Relaxed point defects in Cs2PdSb2 (Cmcm)

Each is one defect in a periodic cell, named by the atoms that it adds and removes. Nearby atoms may have rearranged, and its site needn't be the most stable one. Unless it was free, the lattice is the bulk crystal's, which may come from another functional.

Sb in place of one Cs atom (Cs19Pd10Sb21, charge -4), relaxed in r2SCAN+rVV10:
50
Lattice="-3.7659 -7.53 6.7726 11.2978 -7.53 0 11.2978 7.53 6.7726" pbc="T T T"
Cs 3.849 -4.528 1.73
Cs 11.38 -4.344 1.698
Sb 1.419 -1.702 1.656
Sb 5.94 -1.556 1.794
Cs 7.501 -6.094 1.85
Pd 11.335 -7.602 3.252
Pd 7.442 -0.116 3.485
Cs 11.317 -1.116 4.695
Sb 12.996 -6.204 4.833
Cs 14.904 -2.927 4.912
Sb 4.996 -6.154 5.042
Sb 2.195 -6.066 4.978
Sb 10.213 -5.963 5.026
Cs 18.768 -1.712 5.029
Sb 5.966 1.624 5.022
Cs 7.612 -8.926 5.134
Sb -2.424 -5.927 5.09
Cs 3.875 -1.704 5.146
Sb 13.886 1.509 5.138
Cs 0.001 -2.936 5.179
Sb 8.753 1.443 5.242
Cs 7.604 -3.171 5.313
Pd 11.606 -7.52 6.724
Pd -3.625 -7.602 6.773
Pd 3.538 -7.596 6.774
Pd 7.115 0.057 6.822
Pd 15.155 -0.064 6.854
Sb 7.53 -6.619 8.11
Cs 0.115 -6.01 8.342
Sb 5.358 -8.584 8.418
Sb 9.795 -8.51 8.37
Cs 14.926 -5.837 8.448
Sb 13.567 -1.659 8.367
Sb 21.175 -1.58 8.356
Cs 11.417 1.641 8.379
Sb 13.025 -9.038 8.466
Cs 4.081 -4.69 8.495
Cs 10.776 -4.544 8.464
Cs 18.805 -4.535 8.533
Sb 16.39 -1.689 8.533
Sb 8.848 -1.182 8.467
Sb 5.986 -1.485 8.595
Pd 11.522 -7.523 10.137
Pd 14.883 -0.096 10.077
Pd 7.329 0.067 10.278
Cs 7.512 -3.239 11.614
Cs 11.249 -1.573 11.939
Sb 12.898 -6.092 11.974
Cs 15.094 -2.97 11.99
Sb 17.353 -6.031 12.089

Sb in place of one Cs atom (Cs19Pd10Sb21, charge -1, atomic moments summing to 0.4 μB), relaxed in r2SCAN+rVV10:
50
Lattice="-3.7659 -7.53 6.7726 11.2978 -7.53 0 11.2978 7.53 6.7726" pbc="T T T"
Sb 1.464 -1.555 1.543
Sb 9.96 -9.056 1.631
Cs 7.656 -5.991 1.687
Cs 3.828 -4.53 1.686
Cs 11.446 -4.426 1.661
Sb 6.13 -1.436 1.859
Pd 11.468 -7.523 3.254
Pd 7.811 0.055 3.388
Sb 5.024 -6.263 4.903
Sb 10.02 -6.056 4.942
Sb 6.119 1.523 4.941
Sb 12.805 -5.968 4.978
Cs 15.194 -2.973 5.046
Cs -0.04 -2.935 5.018
Sb 13.7 1.357 5.016
Sb 2.249 -5.928 5.071
Cs 3.725 -1.528 5.054
Sb 8.99 1.71 5.131
Cs 7.624 -8.955 5.243
Cs 7.453 -3.175 5.177
Cs 11.33 -1.842 5.246
Pd 7.592 0.07 6.626
Pd 3.567 -7.606 6.702
Pd 11.466 -7.513 6.685
Pd 14.867 -0.102 6.857
Sb 5.235 -8.947 8.317
Cs 4.007 -4.525 8.288
Sb 12.8 -9.109 8.384
Cs 0.087 -5.904 8.426
Cs 10.663 -4.706 8.437
Cs 18.754 -4.442 8.421
Sb 13.566 -1.827 8.431
Sb 6.113 -1.319 8.355
Cs 11.398 1.561 8.405
Sb 10.003 -8.858 8.479
Cs 14.841 -5.862 8.504
Sb 8.91 -1.313 8.45
Sb 16.37 -1.445 8.602
Sb 6.719 -6.737 9.571
Pd 14.629 -0.077 10.111
Pd 7.436 0.14 10.129
Pd 11.55 -7.548 10.18
Cs 7.663 -3.031 11.642
Cs 15.202 -9.033 11.72
Cs 11.34 -1.575 11.829
Sb 8.981 1.528 11.815
Sb 17.479 -5.86 11.895
Cs 15.008 -3.044 11.883
Sb 12.738 -6.112 12.078
Pd 7.542 0.018 13.483

Sb in place of one Cs atom (Cs19Pd10Sb21, charge -3, atomic moments summing to 0.4 μB), relaxed in r2SCAN+rVV10:
50
Lattice="-3.7659 -7.53 6.7726 11.2978 -7.53 0 11.2978 7.53 6.7726" pbc="T T T"
Pd 0.07 -0.047 0.049
Sb 1.418 -1.598 1.726
Cs 7.521 -6.158 1.846
Cs 3.867 -4.516 1.757
Cs 11.299 -4.373 1.756
Sb 6.052 -1.547 1.814
Pd 11.157 -7.633 3.318
Pd 7.512 -0.053 3.466
Cs 11.295 -1.082 4.706
Sb 12.883 -6.206 4.82
Cs 7.567 -9.244 4.957
Sb 2.248 -6.069 4.954
Cs 14.854 -2.96 4.973
Cs 18.764 -1.726 5.032
Sb 5.999 1.617 5.003
Sb 5.094 -6.099 5.139
Sb 10.045 -6.044 5.12
Sb -2.446 -5.887 5.182
Cs 0.053 -2.986 5.185
Cs 3.879 -1.663 5.177
Sb 8.792 1.558 5.201
Sb 13.86 1.578 5.161
Cs 7.613 -3.141 5.284
Pd 11.586 -7.541 6.733
Pd 3.54 -7.567 6.762
Pd 15.123 -0.04 6.843
Pd 7.231 0.071 6.769
Sb 7.543 -6.699 7.685
Sb 5.362 -8.621 8.366
Sb 9.767 -8.57 8.362
Cs 0.138 -6.012 8.363
Cs 14.896 -5.903 8.387
Sb 21.196 -1.69 8.36
Sb 8.907 -1.193 8.447
Cs 11.371 1.708 8.428
Sb 12.876 -9.071 8.511
Cs 4.098 -4.631 8.487
Cs 18.754 -4.581 8.535
Cs 10.853 -4.532 8.471
Sb 16.39 -1.698 8.482
Sb 13.583 -1.539 8.462
Sb 6.093 -1.437 8.587
Pd 15.092 -0.083 10.149
Pd 11.443 -7.51 10.166
Pd 7.457 0.08 10.292
Cs 7.542 -3.142 11.675
Cs 11.228 -1.509 11.945
Sb 12.873 -6.099 11.951
Sb 17.332 -6.057 12.043
Cs 15.046 -2.995 11.97

Sb in place of one Pd atom (Cs20Pd9Sb21, charge +1), relaxed in r2SCAN+rVV10:
50
Lattice="-3.7659 -7.53 6.7726 11.2978 -7.53 0 11.2978 7.53 6.7726" pbc="T T T"
Sb 6.057 -1.492 1.624
Cs 11.425 -4.529 1.712
Cs 3.652 -4.425 1.691
Cs 7.601 -6.01 1.777
Sb 1.449 -0.983 2.042
Pd 7.497 -0.107 3.36
Pd 10.811 -7.533 3.492
Sb 5.205 -6.079 5.028
Sb 12.593 -6.108 4.96
Sb 13.677 1.369 5.036
Sb 6.114 1.505 4.968
Cs 7.588 -9.15 5.095
Sb 2.422 -5.995 5.128
Cs 15.091 -3.041 5.108
Cs 11.326 -1.751 5.076
Cs 7.488 -2.999 5.153
Cs 0.207 -2.931 5.16
Cs 3.873 -1.582 5.168
Cs 18.856 -1.326 5.174
Sb 8.889 1.2 5.181
Sb 9.81 -5.946 5.311
Pd 3.839 -7.563 6.779
Pd 11.382 -7.511 6.844
Pd 7.202 -0.019 6.849
Pd 15.13 0.012 6.776
Cs 18.729 -4.441 8.259
Cs 14.968 -5.913 8.406
Cs 0.187 -5.746 8.37
Sb 13.688 -1.543 8.401
Cs 11.354 1.54 8.358
Sb 5.075 -9.239 8.469
Sb 12.815 -9.084 8.487
Cs 7.458 -6.262 8.464
Cs 3.892 -4.605 8.498
Cs 11.19 -4.458 8.545
Sb 16.481 -1.46 8.516
Sb 8.812 -1.356 8.517
Sb 10.018 -9.039 8.554
Sb 21.363 -1.94 8.581
Sb 6.02 -1.506 8.658
Pd 14.981 0.029 10.125
Pd 7.407 0.236 10.111
Pd 11.514 -7.537 10.183
Sb 9.065 1.947 11.441
Cs 7.389 -3.486 11.613
Cs 15.024 -2.936 11.819
Cs 11.299 -1.44 11.786
Sb 12.689 -5.891 11.903
Sb 17.57 -5.701 11.946
Sb 7.799 -0.327 13.01

Sb in place of one Pd atom (Cs20Pd9Sb21, charge -1), relaxed in r2SCAN+rVV10:
50
Lattice="-3.7659 -7.53 6.7726 11.2978 -7.53 0 11.2978 7.53 6.7726" pbc="T T T"
Sb 11.282 -7.527 0.008
Cs 7.846 -6.172 1.649
Cs 4.065 -4.617 1.693
Cs 11.354 -4.32 1.672
Sb 6.045 -1.395 1.693
Sb 1.467 -2.002 1.907
Sb 9.967 -9.544 2.007
Pd 11.397 -7.654 3.29
Pd 7.573 -0.064 3.399
Sb 12.715 -5.983 4.93
Cs 7.428 -9.201 5.017
Sb 9.933 -6.212 5
Cs 15.143 -2.985 5.033
Sb 6.041 1.438 4.977
Sb 13.746 1.707 5.035
Sb 5.187 -6.025 5.08
Cs 11.413 -1.426 5.075
Sb 2.393 -6.096 5.167
Cs 7.618 -3.048 5.18
Cs 3.782 -1.634 5.155
Cs 19.071 -1.409 5.204
Sb 8.849 1.428 5.159
Cs 0.152 -3.046 5.264
Pd 14.91 0.015 6.71
Pd 3.894 -7.541 6.839
Pd 11.51 -7.491 6.752
Pd 7.312 -0.039 6.791
Cs -0.261 -6.115 8.342
Cs 18.648 -4.483 8.276
Sb 9.959 -8.95 8.382
Cs 15.016 -5.896 8.394
Cs 11.183 -4.486 8.364
Sb 16.416 -1.428 8.379
Sb 5.06 -9.239 8.507
Cs 7.39 -6.106 8.465
Cs 3.665 -4.547 8.514
Sb 13.622 -1.508 8.466
Cs 11.375 1.667 8.518
Sb 12.768 -8.976 8.568
Sb 6.088 -1.544 8.605
Sb 8.87 -1.323 8.551
Pd 11.24 -7.47 10.148
Pd 15.05 0.001 10.159
Pd 7.398 0.13 10.244
Sb 8.835 2.008 11.537
Sb 17.336 -5.527 11.637
Sb 12.762 -6.134 11.855
Cs 7.457 -3.203 11.868
Cs 14.738 -2.912 11.854
Cs 10.966 -1.36 11.897

Sb in place of one Pd atom (Cs20Pd9Sb21, charge +2, atomic moments summing to 0.5 μB), loosely relaxed in r2SCAN+rVV10:
50
Lattice="-3.7659 -7.53 6.7726 11.2978 -7.53 0 11.2978 7.53 6.7726" pbc="T T T"
Sb 6.015 -1.466 1.642
Sb 10.045 -9.276 1.742
Cs 11.395 -4.5 1.655
Cs 3.607 -4.424 1.704
Cs 7.497 -5.881 1.821
Sb 1.446 -0.861 2.126
Pd 7.473 -0.086 3.373
Pd 10.723 -7.529 3.546
Sb 12.59 -6.1 4.879
Sb 5.157 -6.1 5.018
Sb 13.667 1.248 5.005
Sb 6.155 1.563 4.999
Cs 7.56 -9.097 5.148
Sb 2.374 -6.025 5.134
Cs 7.42 -2.987 5.14
Cs 15.079 -3.014 5.074
Cs 11.294 -1.833 5.064
Cs 18.774 -1.387 5.128
Cs 0.233 -2.944 5.172
Cs 3.9 -1.52 5.186
Sb 8.913 1.156 5.201
Sb 9.807 -5.863 5.32
Pd 3.809 -7.572 6.784
Pd 11.388 -7.505 6.754
Pd 15.12 0.005 6.823
Pd 7.198 -0.002 6.877
Cs 18.759 -4.424 8.241
Sb 12.836 -9.066 8.405
Cs 7.424 -6.274 8.447
Cs 14.977 -5.869 8.4
Cs 0.226 -5.692 8.41
Sb 13.723 -1.63 8.4
Cs 11.394 1.418 8.373
Sb 5.034 -9.233 8.491
Sb 10.045 -8.982 8.536
Cs 3.915 -4.597 8.481
Sb 8.815 -1.424 8.465
Cs 11.201 -4.491 8.585
Sb 16.514 -1.441 8.551
Sb 6.037 -1.49 8.695
Pd 14.933 0.008 10.121
Pd 7.51 0.22 10.096
Pd 11.614 -7.53 10.16
Cs 7.425 -3.514 11.599
Sb 9.03 1.919 11.566
Cs 11.398 -1.541 11.73
Cs 15.075 -2.966 11.842
Sb 17.517 -5.858 11.925
Sb 12.663 -5.877 11.953
Sb 7.965 -0.347 12.955

One Cs vacancy (Cs39Pd20Sb40, charge -1), relaxed in r2SCAN+rVV10:
99
Lattice="-3.7659 7.53 13.5453 15.0637 0 6.7726 7.5319 15.06 0" pbc="T T T"
Cs 3.767 1.572 1.7
Sb 5.184 5.964 1.688
Sb 2.397 6.209 1.695
Cs 7.395 9.152 1.692
Sb 6.087 13.504 1.696
Sb 8.889 13.568 1.697
Pd 3.928 7.542 3.432
Pd 11.162 7.535 3.35
Pd 15.018 15.044 3.422
Pd 7.465 15.085 3.362
Sb 12.587 9.016 5.039
Sb 9.794 9.088 5.036
Sb 8.909 16.584 5.042
Sb 6.095 1.575 5.054
Sb 8.9 1.56 5.051
Cs 3.719 4.565 5.075
Cs 11.288 4.568 5.088
Cs 7.514 5.95 5.081
Sb 2.449 9.035 5.102
Cs 7.512 12.101 5.079
Cs 11.293 13.504 5.102
Sb 6.111 16.58 5.097
Sb 5.24 9.077 5.159
Cs 15.044 11.977 5.198
Pd 11.129 7.537 6.734
Pd 15.019 15.128 6.743
Pd 3.816 7.53 6.813
Pd 7.554 15.077 6.776
Pd 22.527 15.089 6.809
Cs 7.491 18.099 8.441
Cs 7.503 3.01 8.475
Cs 15.061 3.106 8.484
Sb 2.378 6.001 8.466
Sb 5.183 6.021 8.521
Sb 9.873 5.97 8.495
Sb 12.661 6.215 8.478
Cs 0.012 9.108 8.463
Cs 7.647 9.143 8.49
Cs 11.66 10.444 8.461
Cs 18.436 10.433 8.453
Cs 3.811 10.514 8.5
Sb 8.937 13.513 8.462
Sb 6.137 13.564 8.454
Sb 13.646 13.685 8.493
Sb 16.442 13.685 8.461
Cs 3.74 16.629 8.453
Cs 11.243 16.681 8.48
Cs 18.834 16.685 8.483
Pd 7.543 15.071 10.138
Pd 3.737 7.521 10.19
Pd 11.149 7.556 10.225
Pd 15.065 15.133 10.21
Cs 15.047 6.168 11.683
Cs 15.062 11.995 11.756
Cs -0.028 12.075 11.85
Cs 7.489 12.077 11.842
Cs 3.733 13.485 11.839
Cs 18.797 13.5 11.826
Sb 6.104 16.577 11.811
Cs 11.323 4.579 11.877
Cs 7.527 5.949 11.874
Cs -0.018 5.98 11.853
Sb 2.341 9.041 11.88
Sb 5.14 9.022 11.889
Sb 9.804 9.088 11.935
Sb 12.596 9.07 11.898
Cs 11.29 13.503 11.851
Sb 8.905 16.594 11.855
Sb 13.662 16.613 11.914
Sb 16.467 16.65 11.887
Cs 3.763 19.615 11.867
Cs 11.277 19.593 11.886
Pd 15.099 15.05 13.53
Pd 0.149 15.064 13.488
Pd 7.48 15.074 13.529
Pd 3.732 7.512 13.582
Pd 11.226 7.567 13.607
Cs 3.754 10.517 15.234
Sb 6.054 13.542 15.188
Sb 13.691 13.54 15.217
Sb 16.491 13.478 15.174
Sb 8.86 13.561 15.243
Cs 7.461 18.065 15.215
Cs 15.05 18.087 15.243
Sb 9.867 6.024 15.296
Sb 12.671 6.063 15.264
Cs 7.51 9.12 15.265
Cs 11.278 10.592 15.295
Cs 11.273 16.599 15.263
Sb 9.87 21.043 15.281
Sb 12.666 21.07 15.288
Pd 15.158 15.039 16.871
Pd 11.27 7.569 16.966
Sb 16.54 16.604 18.548
Sb 13.75 16.536 18.565
Sb 9.861 9.08 18.654
Sb 12.661 9.069 18.676
Cs 15.033 21.037 18.653
Cs 11.29 13.658 18.811
